Relaxed structures: P21/c TaON(100) on P63mc ZnO(10-10)

2 cells of TaON(100) on 3 of ZnO(10-10), with [001] along [0001]; the film is strained by +0.5% and −3.6% in the plane and +1.4% along its normal. The learned potential PET-MAD placed the film on the substrate, for up to three pairs of terminations. DFT then relaxed up to 6 Å on each side of the interface, with the rest of the substrate held and the rest of the film rigid, and the same atoms of each slab alone.

The interface (32 N, 80 O, 32 Ta and 48 Zn atoms), relaxed in r2SCAN+rVV10:
192
Lattice="0 5.2019 0 -9.6961 0 0 0 0 56" pbc="T T F"
O -8.083 3.217 7.521
O -4.851 3.217 7.521
O -1.619 3.217 7.521
Zn -8.087 5.027 7.845
Zn -4.855 5.027 7.845
Zn -1.623 5.027 7.845
Zn -6.467 2.608 8.323
Zn -3.235 2.608 8.323
Zn -0.003 2.608 8.323
O -6.471 0.644 8.45
O -3.239 0.644 8.45
O -0.007 0.644 8.45
O -6.465 3.235 10.28
O -3.233 3.235 10.28
O -0.001 3.235 10.28
Zn -6.465 5.194 10.352
Zn -3.233 5.194 10.352
Zn -0.001 5.194 10.352
O -8.081 0.644 11.229
O -4.849 0.644 11.229
O -1.617 0.644 11.229
Zn -8.081 2.624 11.197
Zn -4.849 2.624 11.197
Zn -1.617 2.624 11.197
Zn -8.08 0.002 13.083
Zn -4.848 0.002 13.083
Zn -1.616 0.002 13.083
O -8.08 3.228 13.083
O -4.848 3.228 13.083
O -1.616 3.228 13.083
O -6.464 0.627 14.016
O -3.232 0.627 14.016
O 0 0.627 14.016
Zn -6.464 2.603 14.016
Zn -3.232 2.603 14.016
Zn 0 2.603 14.016
Zn -6.464 0.002 15.882
Zn -3.232 0.002 15.882
Zn 0 0.002 15.882
O -6.464 3.228 15.882
O -3.232 3.228 15.882
O 0 3.228 15.882
O -8.08 0.627 16.815
O -4.848 0.627 16.815
O -1.616 0.627 16.815
Zn -8.08 2.603 16.815
Zn -4.848 2.603 16.815
Zn -1.616 2.603 16.815
Zn -8.08 0.002 18.681
Zn -4.848 0.002 18.681
Zn -1.616 0.002 18.681
O -8.08 3.228 18.681
O -4.848 3.228 18.681
O -1.616 3.228 18.681
O -6.464 0.627 19.614
O -3.232 0.627 19.614
O 0 0.627 19.614
Zn -6.464 2.603 19.614
Zn -3.232 2.603 19.614
Zn 0 2.603 19.614
Zn -6.464 0.002 21.48
Zn -3.232 0.002 21.48
Zn 0 0.002 21.48
O -6.464 3.228 21.48
O -3.232 3.228 21.48
O 0 3.228 21.48
O -8.08 0.627 22.413
O -4.848 0.627 22.413
O -1.616 0.627 22.413
Zn -8.08 2.603 22.413
Zn -4.848 2.603 22.413
Zn -1.616 2.603 22.413
O -4.773 3.225 24.238
Zn -8.098 0.114 24.348
O -1.658 3.24 24.273
O -8.101 3.311 24.274
Zn -4.709 5.173 24.264
Zn -1.742 5.198 24.293
O -6.311 0.664 25.006
O -0.164 0.703 25.092
Zn -6.457 2.603 25.057
Zn -3.224 2.535 25.176
Zn -0.007 2.652 25.178
O -3.25 0.59 25.556
Zn -6.44 0.092 26.944
O -8.015 1.057 26.904
O -6.278 3.39 26.876
Zn -9.672 0.213 27.028
O -3.309 3.23 27.001
O -0.051 3.481 27.057
Zn -3.48 5.137 27.447
Zn -8.01 2.779 27.6
Zn -4.888 2.43 27.734
Zn -1.627 2.83 27.935
O -5.153 0.672 28.425
O -0.64 1.128 28.615
O -2.455 4.572 29.21
O -2.852 2.019 29.347
O -7.158 2.348 29.341
O -7.525 4.867 29.339
Ta -6.313 0.773 30.343
Ta -1.416 0.855 30.334
Ta -3.359 3.433 30.595
Ta -8.162 3.453 30.599
N -9.688 2.205 31.131
N -9.68 4.785 31.143
N -4.829 4.762 31.109
N -4.85 2.165 31.17
N -7.263 2.064 31.825
N -2.399 2.094 31.821
N -7.186 4.71 31.847
N -2.367 4.718 31.814
Ta -8.715 0.848 32.493
Ta -3.848 0.841 32.477
Ta -5.797 3.414 32.528
Ta -0.964 3.454 32.513
O -4.492 4.37 33.642
O -5.143 1.764 33.667
O -0.302 1.777 33.653
O -9.343 4.375 33.65
O -7.595 0.805 34.261
O -2.742 0.811 34.257
O -6.923 3.396 34.26
O -2.07 3.413 34.261
Ta -6.278 1.728 35.405
Ta -1.43 1.728 35.405
Ta -8.236 4.328 35.406
Ta -3.388 4.328 35.406
N -4.855 0.478 36.14
N -0.007 0.478 36.14
N -9.66 3.08 36.14
N -4.812 3.08 36.14
N -7.235 0.352 36.729
N -2.387 0.352 36.729
N -7.28 2.954 36.728
N -2.432 2.954 36.728
Ta -8.702 1.703 37.463
Ta -3.854 1.703 37.463
Ta -5.812 4.305 37.462
Ta -0.964 4.305 37.462
O -9.341 0.009 38.614
O -4.492 0.009 38.614
O -5.174 2.61 38.611
O -0.326 2.61 38.611
O -7.604 1.652 39.215
O -2.756 1.652 39.215
O -6.91 4.252 39.215
O -2.062 4.252 39.215
Ta -6.278 2.555 40.361
Ta -1.43 2.555 40.361
Ta -8.236 5.156 40.363
Ta -3.388 5.156 40.363
N -4.855 1.306 41.096
N -0.007 1.306 41.096
N -9.66 3.907 41.096
N -4.812 3.907 41.096
N -7.235 1.18 41.685
N -2.387 1.18 41.685
N -7.28 3.781 41.684
N -2.432 3.781 41.684
Ta -8.702 2.53 42.419
Ta -3.854 2.53 42.419
Ta -5.812 5.133 42.418
Ta -0.964 5.133 42.418
O -9.341 0.863 43.552
O -4.493 0.863 43.552
O -5.17 3.466 43.552
O -0.322 3.466 43.552
O -7.576 2.467 44.175
O -2.728 2.467 44.175
O -6.938 5.068 44.176
O -2.09 5.068 44.176
Ta -8.197 0.83 45.334
Ta -3.349 0.83 45.334
Ta -6.316 3.43 45.331
Ta -1.468 3.43 45.331
N -4.865 2.17 45.955
N -0.017 2.17 45.955
N -9.649 4.769 45.956
N -4.801 4.769 45.956
N -7.27 2.075 46.728
N -2.422 2.075 46.728
N -7.243 4.675 46.73
N -2.395 4.675 46.73
Ta -5.699 0.831 47.324
Ta -0.851 0.831 47.324
Ta -8.815 3.432 47.328
Ta -3.967 3.432 47.328
O -9.65 2.089 48.483
O -4.802 2.089 48.483
O -4.863 4.689 48.484
O -0.015 4.689 48.484

The strained slab of P21/c TaON(100) alone (32 N, 32 O and 32 Ta atoms), relaxed in r2SCAN+rVV10:
96
Lattice="0 5.2019 0 -9.6961 0 0 0 0 33.6" pbc="T T F"
O -7.159 2.224 7.241
O -2.313 2.222 7.241
O -7.362 4.823 7.241
O -2.514 4.823 7.241
Ta -6.397 0.8 8.388
Ta -1.549 0.8 8.388
Ta -8.126 3.401 8.389
Ta -3.278 3.401 8.388
N -9.68 2.175 8.99
N -4.832 2.176 8.99
N -9.691 4.776 8.99
N -4.843 4.776 8.989
N -7.284 2.088 9.761
N -2.436 2.088 9.761
N -7.239 4.69 9.761
N -2.391 4.69 9.761
Ta -8.737 0.838 10.384
Ta -3.889 0.838 10.384
Ta -5.786 3.439 10.384
Ta -0.938 3.439 10.384
O -5.159 1.781 11.536
O -0.311 1.781 11.536
O -9.364 4.382 11.536
O -4.516 4.382 11.536
O -7.603 0.811 12.152
O -2.755 0.811 12.152
O -6.92 3.412 12.152
O -2.073 3.412 12.152
Ta -6.283 1.733 13.293
Ta -1.435 1.733 13.293
Ta -8.241 4.333 13.294
Ta -3.393 4.333 13.294
N -4.859 0.483 14.027
N -0.011 0.483 14.027
N -9.665 3.084 14.027
N -4.816 3.084 14.027
N -7.239 0.357 14.616
N -2.392 0.357 14.616
N -7.285 2.958 14.616
N -2.437 2.958 14.616
Ta -5.817 4.31 15.35
Ta -0.969 4.31 15.35
Ta -8.707 1.708 15.35
Ta -3.859 1.708 15.35
O -9.345 0.013 16.502
O -4.497 0.013 16.502
O -5.179 2.615 16.498
O -0.331 2.615 16.498
O -7.609 1.657 17.102
O -2.76 1.657 17.102
O -6.915 4.257 17.103
O -2.067 4.257 17.103
Ta -6.283 2.56 18.249
Ta -1.435 2.56 18.249
Ta -8.241 5.161 18.25
Ta -3.393 5.161 18.25
N -4.859 1.311 18.984
N -0.011 1.311 18.984
N -9.665 3.912 18.983
N -4.816 3.912 18.983
N -7.239 1.185 19.573
N -2.392 1.185 19.573
N -7.285 3.786 19.572
N -2.437 3.786 19.572
Ta -8.707 2.535 20.306
Ta -3.859 2.535 20.306
Ta -5.817 5.138 20.306
Ta -0.969 5.138 20.306
O -9.346 0.868 21.44
O -4.497 0.868 21.44
O -5.175 3.471 21.439
O -0.327 3.471 21.439
O -7.58 2.472 22.062
O -2.732 2.472 22.062
O -6.943 5.072 22.063
O -2.095 5.072 22.063
Ta -8.202 0.835 23.222
Ta -3.354 0.835 23.222
Ta -6.32 3.435 23.219
Ta -1.472 3.435 23.219
N -4.87 2.175 23.842
N -0.022 2.175 23.842
N -9.654 4.774 23.843
N -4.806 4.774 23.843
N -7.275 2.08 24.616
N -2.427 2.08 24.616
N -7.248 4.68 24.618
N -2.4 4.68 24.618
Ta -5.703 0.836 25.212
Ta -0.855 0.836 25.212
Ta -8.82 3.437 25.215
Ta -3.972 3.437 25.215
O -9.655 2.094 26.37
O -4.807 2.094 26.37
O -4.868 4.694 26.372
O -0.02 4.694 26.372
